Relaxed structures from a DFT study of Mg on Ru's site at the prismatic ⟨a⟩ edge dislocation in Ru (P63/mmc)

They can include metastable forms and reference structures, such as a clean host or a free molecule. Learned potentials proposed many of the starting structures, and made any amorphous part.

The defect in the dipole's cell (MgRu647), relaxed in PBEsol with the first 422 atoms held:
648
Lattice="36.5623 0 0 1.2785 27.9945 0 0 0 8.4954" pbc="T T T"
Ru 33.139 1.44 0.001
Ru 16.396 1.511 0.001
Ru 13.59 1.647 0.001
Ru 35.95 1.571 0.001
Ru 2.203 1.706 0.001
Ru 5.069 1.844 0.001
Ru 10.767 1.772 0.001
Ru 7.897 1.909 0.001
Ru 20.654 3.629 0.001
Ru 28.887 3.576 0.001
Ru 17.89 3.741 0.001
Ru 31.65 3.666 0.001
Ru 34.426 3.784 0.001
Ru 0.657 3.914 0.001
Ru 15.121 3.865 0.001
Ru 12.313 3.998 0.001
Ru 3.474 4.056 0.001
Ru 9.509 4.143 0.001
Ru 6.395 4.243 0.001
Ru 22.066 5.915 0.001
Ru 24.777 5.869 0.001
Ru 27.488 5.876 0.001
Ru 30.207 5.932 0.001
Ru 19.352 6 0.001
Ru 32.933 6.026 0.001
Ru 16.627 6.112 0.001
Ru 35.669 6.143 0.001
Ru 13.882 6.231 0.001
Ru 1.887 6.271 0.001
Ru 4.671 6.44 0
Ru 8.126 6.424 0.002
Ru 11.076 6.373 0.001
Ru 23.445 8.224 0.001
Ru 26.122 8.202 0.002
Ru 28.802 8.229 0.001
Ru 20.774 8.295 0.001
Ru 31.477 8.304 0.001
Ru 18.115 8.397 0.001
Ru 34.137 8.417 0.001
Ru 15.479 8.521 0.001
Ru 36.764 8.554 0.001
Ru 2.775 8.739 0.001
Ru 12.884 8.674 0.001
Ru 5.314 8.927 0
Ru 10.343 8.872 0.001
Ru 7.816 8.973 0
Ru 24.787 10.545 0.002
Ru 27.44 10.544 0.001
Ru 22.142 10.601 0.001
Ru 30.089 10.6 0.002
Ru 19.509 10.702 0.001
Ru 32.725 10.705 0.001
Ru 16.89 10.828 0.001
Ru 35.343 10.842 0.001
Ru 1.378 11.002 0.001
Ru 14.286 10.968 0.001
Ru 11.699 11.111 0
Ru 3.963 11.15 0
Ru 9.12 11.232 0
Ru 6.54 11.268 0
Ru 18.256 13.143 0.001
Ru 33.964 13.14 0.001
Ru 15.657 13.281 0.001
Ru 36.562 13.297 0.001
Ru 2.6 13.446 0.001
Ru 13.059 13.422 0.001
Ru 10.453 13.534 0
Ru 5.211 13.555 0
Ru 7.834 13.588 0
Ru 17.01 15.596 0.001
Ru 35.2 15.591 0.001
Ru 1.245 15.732 0.001
Ru 14.404 15.726 0.001
Ru 3.868 15.844 0.001
Ru 11.784 15.834 0.001
Ru 6.508 15.903 0
Ru 9.151 15.898 0
Ru 15.769 18.034 0.001
Ru 36.43 18.025 0.001
Ru 2.503 18.141 0.001
Ru 13.133 18.141 0.001
Ru 5.159 18.216 0.001
Ru 7.822 18.243 0
Ru 10.483 18.217 0.001
Ru 1.092 20.422 0.001
Ru 14.523 20.439 0.001
Ru 3.776 20.514 0.001
Ru 11.845 20.524 0.001
Ru 6.469 20.566 0.001
Ru 9.158 20.57 0.001
Ru 2.343 22.786 0.001
Ru 13.249 22.813 0.001
Ru 5.077 22.868 0.001
Ru 7.804 22.904 0.001
Ru 10.526 22.884 0.001
Ru 37.432 25.022 0.001
Ru 3.651 25.136 0.001
Ru 14.694 25.067 0.001
Ru 6.417 25.216 0.001
Ru 9.171 25.229 0.001
Ru 11.925 25.176 0.001
Ru 35.924 27.229 0.001
Ru 16.175 27.292 0.001
Ru 2.173 27.36 0.001
Ru 13.38 27.418 0.001
Ru 4.981 27.483 0.001
Ru 10.567 27.534 0.001
Ru 7.786 27.562 0.001
Ru 14.957 0.839 2.125
Ru 34.579 0.771 2.125
Ru 0.827 0.902 2.125
Ru 3.659 1.037 2.125
Ru 12.157 0.965 2.125
Ru 6.496 1.134 2.125
Ru 9.307 1.102 2.125
Ru 19.245 2.928 2.125
Ru 30.288 2.863 2.125
Ru 16.472 3.05 2.125
Ru 33.07 2.978 2.125
Ru 35.86 3.106 2.125
Ru 2.108 3.243 2.125
Ru 13.678 3.187 2.125
Ru 10.872 3.315 2.124
Ru 4.968 3.399 2.125
Ru 7.934 3.515 2.124
Ru 23.413 5.112 2.125
Ru 26.134 5.093 2.125
Ru 28.861 5.13 2.125
Ru 20.689 5.183 2.125
Ru 31.595 5.213 2.125
Ru 17.957 5.288 2.125
Ru 34.339 5.323 2.125
Ru 0.541 5.446 2.125
Ru 15.217 5.404 2.125
Ru 12.43 5.527 2.125
Ru 3.346 5.568 2.125
Ru 6.318 5.638 2.125
Ru 9.603 5.611 2.124
Ru 24.779 7.427 2.125
Ru 27.469 7.432 2.125
Ru 22.092 7.472 2.125
Ru 30.161 7.484 2.125
Ru 19.414 7.556 2.125
Ru 32.845 7.577 2.125
Ru 16.748 7.666 2.125
Ru 35.508 7.695 2.125
Ru 1.57 7.84 2.125
Ru 14.112 7.795 2.125
Ru 4.108 8.04 2.125
Ru 6.596 8.019 2.122
Ru 11.534 7.96 2.124
Ru 9.025 8.075 2.125
Ru 23.453 9.779 2.125
Ru 26.115 9.755 2.125
Ru 28.778 9.782 2.125
Ru 20.803 9.855 2.125
Ru 31.433 9.858 2.125
Ru 18.169 9.961 2.125
Ru 34.069 9.974 2.125
Ru 15.552 10.085 2.125
Ru 36.681 10.11 2.125
Ru 12.957 10.219 2.124
Ru 2.706 10.267 2.124
Ru 5.28 10.43 2.124
Ru 10.38 10.374 2.124
Ru 7.823 10.495 2.124
Ru 19.533 12.269 2.125
Ru 32.691 12.267 2.125
Ru 16.926 12.399 2.125
Ru 35.298 12.409 2.125
Ru 14.328 12.541 2.125
Ru 1.331 12.571 2.125
Ru 3.927 12.704 2.124
Ru 11.735 12.678 2.124
Ru 6.529 12.803 2.124
Ru 9.135 12.777 2.124
Ru 15.679 14.852 2.125
Ru 36.534 14.86 2.125
Ru 2.579 14.997 2.124
Ru 13.073 14.981 2.124
Ru 5.198 15.096 2.124
Ru 7.83 15.126 2.124
Ru 10.457 15.081 2.124
Ru 1.212 17.295 2.125
Ru 14.427 17.294 2.125
Ru 3.847 17.399 2.124
Ru 11.796 17.395 2.124
Ru 6.497 17.454 2.124
Ru 9.149 17.451 2.124
Ru 2.46 19.695 2.125
Ru 13.163 19.7 2.124
Ru 5.136 19.769 2.124
Ru 7.815 19.795 2.124
Ru 10.493 19.772 2.124
Ru 1.005 21.973 2.125
Ru 14.585 21.995 2.125
Ru 3.73 22.066 2.125
Ru 6.45 22.121 2.124
Ru 9.16 22.127 2.124
Ru 11.872 22.081 2.124
Ru 2.289 24.333 2.125
Ru 5.052 24.422 2.124
Ru 10.537 24.442 2.125
Ru 13.284 24.367 2.125
Ru 7.796 24.463 2.124
Ru 14.748 26.611 2.125
Ru 37.363 26.559 2.125
Ru 3.606 26.682 2.125
Ru 11.949 26.733 2.125
Ru 6.4 26.777 2.125
Ru 9.174 26.795 2.124
Ru 33.139 1.44 4.249
Ru 16.396 1.511 4.249
Ru 13.59 1.647 4.249
Ru 35.95 1.571 4.249
Ru 2.203 1.706 4.249
Ru 5.069 1.844 4.248
Ru 10.767 1.772 4.249
Ru 7.897 1.909 4.248
Ru 20.654 3.629 4.249
Ru 28.887 3.576 4.249
Ru 17.89 3.741 4.249
Ru 31.65 3.666 4.249
Ru 34.426 3.784 4.249
Ru 0.657 3.914 4.249
Ru 15.121 3.864 4.249
Ru 12.313 3.998 4.249
Ru 3.474 4.056 4.248
Ru 9.509 4.143 4.249
Ru 6.395 4.243 4.249
Ru 22.066 5.915 4.249
Ru 24.777 5.869 4.249
Ru 27.488 5.876 4.249
Ru 30.207 5.932 4.249
Ru 19.352 6 4.249
Ru 32.933 6.026 4.249
Ru 16.627 6.112 4.249
Ru 35.669 6.143 4.249
Ru 13.882 6.231 4.248
Ru 1.887 6.271 4.248
Ru 4.671 6.439 4.248
Ru 8.126 6.424 4.25
Ru 11.076 6.373 4.249
Ru 23.445 8.224 4.249
Ru 26.122 8.202 4.249
Ru 28.802 8.229 4.249
Ru 20.774 8.295 4.249
Ru 31.477 8.304 4.249
Ru 18.115 8.397 4.249
Ru 34.137 8.417 4.249
Ru 15.479 8.521 4.249
Ru 36.764 8.554 4.249
Ru 2.775 8.739 4.248
Ru 12.884 8.674 4.248
Ru 5.314 8.927 4.248
Ru 10.343 8.872 4.249
Ru 7.816 8.973 4.247
Ru 24.787 10.545 4.249
Ru 27.44 10.544 4.249
Ru 22.142 10.601 4.249
Ru 30.089 10.6 4.249
Ru 19.509 10.702 4.249
Ru 32.725 10.705 4.249
Ru 16.89 10.828 4.249
Ru 35.343 10.842 4.249
Ru 1.378 11.002 4.248
Ru 14.286 10.968 4.249
Ru 11.699 11.111 4.248
Ru 3.963 11.15 4.248
Ru 9.12 11.232 4.248
Ru 6.54 11.268 4.248
Ru 18.256 13.143 4.249
Ru 33.964 13.14 4.249
Ru 15.657 13.281 4.249
Ru 36.562 13.297 4.249
Ru 2.6 13.446 4.248
Ru 13.059 13.422 4.248
Ru 10.453 13.534 4.248
Ru 5.211 13.555 4.248
Ru 7.834 13.588 4.248
Ru 17.01 15.596 4.249
Ru 35.2 15.591 4.249
Ru 1.245 15.732 4.248
Ru 14.404 15.726 4.248
Ru 3.868 15.844 4.248
Ru 11.784 15.834 4.248
Ru 6.508 15.903 4.248
Ru 9.151 15.898 4.248
Ru 15.769 18.034 4.249
Ru 36.43 18.025 4.249
Ru 2.503 18.141 4.248
Ru 13.133 18.141 4.248
Ru 5.159 18.216 4.248
Ru 7.822 18.243 4.248
Ru 10.483 18.217 4.248
Ru 1.092 20.422 4.249
Ru 14.523 20.439 4.248
Ru 3.776 20.514 4.248
Ru 11.845 20.524 4.248
Ru 6.469 20.566 4.248
Ru 9.158 20.57 4.248
Ru 2.343 22.786 4.249
Ru 13.249 22.813 4.248
Ru 5.077 22.868 4.248
Ru 7.804 22.904 4.248
Ru 10.526 22.884 4.248
Ru 37.432 25.022 4.249
Ru 3.651 25.136 4.249
Ru 14.694 25.067 4.249
Ru 6.417 25.216 4.248
Ru 9.171 25.229 4.248
Ru 11.925 25.176 4.248
Ru 35.924 27.229 4.249
Ru 16.175 27.292 4.249
Ru 2.173 27.36 4.249
Ru 13.38 27.418 4.249
Ru 4.981 27.483 4.249
Ru 10.567 27.534 4.248
Ru 7.786 27.562 4.248
Ru 14.957 0.839 6.372
Ru 34.579 0.771 6.373
Ru 0.827 0.902 6.372
Ru 3.659 1.037 6.372
Ru 12.157 0.965 6.373
Ru 6.496 1.134 6.372
Ru 9.307 1.102 6.372
Ru 19.245 2.928 6.373
Ru 30.288 2.863 6.373
Ru 16.472 3.05 6.373
Ru 33.07 2.978 6.373
Ru 35.86 3.106 6.372
Ru 2.108 3.243 6.372
Ru 13.678 3.187 6.373
Ru 10.872 3.315 6.372
Ru 4.968 3.399 6.372
Ru 7.934 3.515 6.372
Ru 23.413 5.112 6.373
Ru 26.134 5.093 6.373
Ru 28.861 5.13 6.373
Ru 20.689 5.183 6.373
Ru 31.595 5.213 6.373
Ru 17.957 5.288 6.373
Ru 34.339 5.323 6.372
Ru 0.541 5.446 6.372
Ru 15.217 5.404 6.373
Ru 12.43 5.527 6.373
Ru 3.346 5.568 6.373
Ru 6.318 5.638 6.373
Ru 9.602 5.611 6.372
Ru 24.779 7.427 6.373
Ru 27.469 7.432 6.373
Ru 22.092 7.472 6.373
Ru 30.161 7.484 6.373
Ru 19.414 7.556 6.373
Ru 32.845 7.577 6.372
Ru 16.748 7.666 6.373
Ru 35.508 7.695 6.373
Ru 1.57 7.84 6.373
Ru 14.112 7.795 6.372
Ru 4.108 8.04 6.372
Ru 6.596 8.019 6.37
Ru 11.534 7.96 6.372
Ru 9.025 8.075 6.372
Ru 23.453 9.779 6.373
Ru 26.115 9.755 6.373
Ru 28.778 9.782 6.373
Ru 20.803 9.855 6.373
Ru 31.433 9.858 6.373
Ru 18.169 9.961 6.373
Ru 34.069 9.974 6.373
Ru 15.552 10.085 6.372
Ru 36.681 10.11 6.372
Ru 12.957 10.219 6.372
Ru 2.706 10.267 6.372
Ru 5.28 10.43 6.371
Ru 10.38 10.374 6.372
Ru 7.823 10.495 6.371
Ru 19.533 12.269 6.373
Ru 32.691 12.267 6.373
Ru 16.926 12.399 6.372
Ru 35.298 12.409 6.372
Ru 14.328 12.541 6.372
Ru 1.331 12.571 6.372
Ru 3.927 12.704 6.372
Ru 11.735 12.678 6.372
Ru 6.529 12.803 6.371
Ru 9.135 12.777 6.371
Ru 15.679 14.852 6.372
Ru 36.534 14.86 6.372
Ru 2.579 14.997 6.372
Ru 13.073 14.981 6.372
Ru 5.198 15.096 6.371
Ru 7.83 15.126 6.372
Ru 10.457 15.081 6.371
Ru 1.212 17.295 6.372
Ru 14.427 17.294 6.372
Ru 3.847 17.399 6.372
Ru 11.796 17.395 6.372
Ru 6.497 17.454 6.372
Ru 9.149 17.451 6.372
Ru 2.46 19.695 6.372
Ru 13.163 19.7 6.372
Ru 5.136 19.769 6.372
Ru 7.815 19.795 6.372
Ru 10.493 19.772 6.372
Ru 1.005 21.973 6.372
Ru 14.585 21.995 6.372
Ru 3.73 22.066 6.372
Ru 6.45 22.121 6.372
Ru 9.16 22.127 6.372
Ru 11.872 22.081 6.372
Ru 2.289 24.333 6.372
Ru 5.052 24.422 6.372
Ru 10.537 24.442 6.372
Ru 13.284 24.367 6.372
Ru 7.796 24.463 6.372
Ru 14.748 26.611 6.372
Ru 37.363 26.559 6.372
Ru 3.606 26.682 6.372
Ru 11.949 26.733 6.372
Ru 6.4 26.777 6.372
Ru 9.174 26.795 6.372
Ru 22.001 1.242 0.001
Ru 24.768 1.182 0.001
Ru 27.536 1.207 0.002
Ru 30.338 1.322 0.001
Ru 19.192 1.385 0.001
Ru 23.403 3.546 0.001
Ru 26.14 3.527 0.001
Ru 23.478 12.914 0.002
Ru 26.106 12.873 0.002
Ru 28.738 12.906 0.001
Ru 20.864 13.015 0.001
Ru 31.355 13.006 0.001
Ru 24.798 15.219 0.002
Ru 27.404 15.204 0.001
Ru 22.199 15.322 0.001
Ru 30.007 15.305 0.001
Ru 32.602 15.432 0.001
Ru 19.607 15.45 0.001
Ru 26.102 17.498 0.007
Ru 31.228 17.738 0.001
Ru 20.97 17.767 0.001
Ru 18.379 17.907 0.001
Ru 33.816 17.888 0.001
Ru 22.376 20.032 0.002
Ru 24.892 19.954 0.045
Ru 27.317 19.98 0.017
Ru 19.809 20.2 0.004
Ru 32.371 20.168 0.001
Ru 17.18 20.327 0
Ru 34.997 20.302 0.001
Ru 24.193 22.305 0.035
Ru 27.875 22.264 0.034
Ru 30.671 22.436 0.001
Ru 21.451 22.47 0.003
Ru 18.692 22.59 0.001
Ru 33.442 22.555 0.001
Ru 15.971 22.709 0.001
Ru 36.174 22.678 0.002
Ru 29.045 24.629 0.016
Ru 23.028 24.683 0.009
Ru 20.241 24.813 0
Ru 31.866 24.766 0.001
Ru 17.455 24.949 0.002
Ru 34.661 24.901 0.002
Ru 24.653 26.845 0.001
Ru 27.436 26.825 0
Ru 21.776 27.025 0
Ru 30.305 26.968 0.005
Ru 33.126 27.105 0.001
Ru 18.974 27.161 0.002
Ru 23.386 0.432 2.125
Ru 26.146 0.41 2.126
Ru 28.967 0.518 2.125
Ru 20.558 0.574 2.125
Ru 31.77 0.644 2.125
Ru 17.764 0.706 2.125
Ru 22.019 2.808 2.125
Ru 24.769 2.757 2.125
Ru 27.519 2.773 2.125
Ru 24.786 12.1 2.125
Ru 27.43 12.097 2.125
Ru 22.152 12.162 2.125
Ru 30.068 12.158 2.125
Ru 26.101 14.415 2.126
Ru 28.725 14.449 2.125
Ru 23.481 14.461 2.125
Ru 20.875 14.572 2.125
Ru 31.334 14.558 2.125
Ru 18.278 14.712 2.125
Ru 33.934 14.705 2.125
Ru 27.393 16.738 2.126
Ru 24.808 16.764 2.125
Ru 22.232 16.885 2.125
Ru 29.967 16.863 2.126
Ru 19.642 17.019 2.125
Ru 32.558 16.996 2.125
Ru 17.043 17.165 2.125
Ru 35.156 17.157 2.125
Ru 26.114 19.03 2.125
Ru 23.581 19.128 2.125
Ru 28.613 19.092 2.126
Ru 21.037 19.318 2.125
Ru 31.157 19.28 2.125
Ru 33.735 19.446 2.125
Ru 18.446 19.47 2.125
Ru 15.817 19.595 2.125
Ru 36.364 19.579 2.125
Ru 29.448 21.528 2.125
Ru 22.73 21.591 2.125
Ru 25.813 21.608 2.127
Ru 32.111 21.74 2.125
Ru 20.019 21.769 2.125
Ru 17.29 21.88 2.125
Ru 34.86 21.852 2.125
Ru 27.653 23.731 2.125
Ru 24.378 23.834 2.124
Ru 21.6 24.004 2.124
Ru 30.5 23.959 2.126
Ru 18.798 24.133 2.125
Ru 33.317 24.09 2.125
Ru 36.085 24.217 2.125
Ru 16.042 24.255 2.125
Ru 26.056 26 2.126
Ru 23.171 26.216 2.125
Ru 28.883 26.156 2.125
Ru 31.765 26.3 2.125
Ru 20.337 26.352 2.125
Ru 34.562 26.435 2.125
Ru 17.538 26.488 2.125
Ru 22 1.242 4.249
Ru 24.768 1.182 4.25
Ru 27.537 1.207 4.249
Ru 30.338 1.322 4.249
Ru 19.193 1.385 4.25
Ru 23.403 3.546 4.249
Ru 26.14 3.527 4.249
Ru 23.478 12.914 4.249
Ru 26.106 12.873 4.249
Ru 28.738 12.906 4.25
Ru 20.864 13.015 4.25
Ru 31.355 13.006 4.25
Ru 24.798 15.219 4.249
Ru 22.199 15.321 4.249
Ru 30.007 15.305 4.25
Ru 32.602 15.432 4.249
Ru 19.607 15.45 4.249
Ru 26.102 17.498 4.244
Ru 31.229 17.738 4.25
Ru 20.97 17.767 4.25
Ru 18.379 17.907 4.25
Ru 33.816 17.888 4.249
Ru 22.376 20.032 4.248
Ru 24.892 19.955 4.205
Ru 27.316 19.979 4.235
Ru 19.809 20.2 4.246
Ru 32.37 20.169 4.249
Ru 17.18 20.327 4.249
Ru 34.997 20.302 4.249
Ru 24.195 22.307 4.215
Ru 27.877 22.263 4.216
Ru 30.671 22.436 4.25
Ru 21.451 22.47 4.247
Ru 18.692 22.59 4.249
Ru 33.442 22.555 4.25
Ru 15.971 22.709 4.248
Ru 36.174 22.677 4.249
Ru 29.044 24.629 4.235
Ru 23.027 24.682 4.241
Ru 20.241 24.813 4.249
Ru 31.866 24.765 4.249
Ru 17.455 24.949 4.248
Ru 34.661 24.901 4.248
Ru 24.653 26.845 4.249
Ru 21.775 27.025 4.25
Ru 30.305 26.968 4.246
Ru 33.126 27.105 4.249
Ru 18.974 27.161 4.248
Ru 27.404 15.204 4.25
Ru 23.549 17.625 4.253
Ru 28.648 17.59 4.252
Ru 29.828 19.97 4.252
Ru 26.053 24.342 4.271
Ru 27.437 26.825 4.251
Ru 23.384 0.431 6.373
Ru 26.149 0.412 6.373
Ru 28.967 0.517 6.373
Ru 20.562 0.57 6.373
Ru 31.77 0.644 6.373
Ru 17.765 0.705 6.372
Ru 22.018 2.808 6.373
Ru 24.769 2.755 6.373
Ru 27.52 2.773 6.373
Ru 24.786 12.1 6.373
Ru 27.43 12.098 6.373
Ru 22.152 12.162 6.373
Ru 30.067 12.157 6.373
Ru 26.101 14.413 6.373
Ru 23.482 14.461 6.373
Ru 28.723 14.451 6.373
Ru 20.877 14.574 6.373
Ru 31.332 14.56 6.373
Ru 18.278 14.712 6.373
Ru 33.933 14.705 6.373
Ru 27.385 16.741 6.373
Ru 24.809 16.757 6.373
Ru 22.233 16.894 6.373
Ru 29.964 16.868 6.373
Ru 19.643 17.019 6.373
Ru 32.556 16.997 6.373
Ru 17.043 17.165 6.373
Ru 35.156 17.157 6.373
Ru 26.093 19.017 6.373
Ru 28.593 19.114 6.373
Ru 23.597 19.153 6.373
Ru 21.038 19.318 6.373
Ru 31.153 19.279 6.373
Ru 33.734 19.447 6.373
Ru 18.448 19.472 6.373
Ru 15.818 19.595 6.372
Ru 36.363 19.579 6.373
Ru 29.441 21.541 6.373
Ru 22.696 21.582 6.373
Mg 26.01 21.672 6.373
Ru 32.111 21.74 6.373
Ru 20.024 21.77 6.373
Ru 17.288 21.88 6.373
Ru 34.86 21.852 6.373
Ru 24.353 23.829 6.372
Ru 27.735 23.785 6.374
Ru 21.605 24.002 6.373
Ru 30.494 23.964 6.373
Ru 18.795 24.133 6.372
Ru 33.321 24.091 6.373
Ru 36.083 24.217 6.373
Ru 16.043 24.256 6.372
Ru 26.05 25.999 6.374
Ru 23.172 26.199 6.372
Ru 28.906 26.154 6.373
Ru 31.762 26.302 6.373
Ru 20.333 26.352 6.373
Ru 34.564 26.435 6.373
Ru 17.538 26.488 6.372
Ru 23.549 17.625 8.493
Ru 28.649 17.59 8.495
Ru 29.828 19.969 8.493
Ru 26.052 24.342 8.477
